Relaxed crystal structures

La3Zn3Ga2 (Cmcm), relaxed in r2SCAN:
{"group": "Cmcm", "cell": {"a": 4.591, "b": 10.87, "c": 15.211}, "sites": [["La", "4c", 0, 0.1091, 0.25], ["La", "8f", 0, 0.3966, 0.1035], ["Zn", "4c", 0, 0.8154, 0.25], ["Zn", "8f", 0, 0.1153, 0.0347], ["Ga", "8f", 0, 0.3036, 0.6009]]}

ZrCu5 (F-43m), relaxed in PBEsol:
{"group": "F-43m", "cell": {"a": 6.789}, "sites": [["Zr", "4a", 0, 0, 0], ["Cu", "4c", 0.25, 0.25, 0.25], ["Cu", "16e", 0.6242, 0.6242, 0.6242]]}

Ti6Ni7 (I4/mmm), relaxed in r2SCAN:
{"group": "I4/mmm", "cell": {"a": 3.061, "c": 36.424}, "sites": [["Ni", "2a", 0, 0, 0], ["Ni", "4e", 0, 0, 0.0794], ["Ni", "4e", 0, 0, 0.157], ["Ni", "4e", 0, 0, 0.231], ["Ti", "4e", 0, 0, 0.4608], ["Ti", "4e", 0, 0, 0.3818], ["Ti", "4e", 0, 0, 0.3017]]}
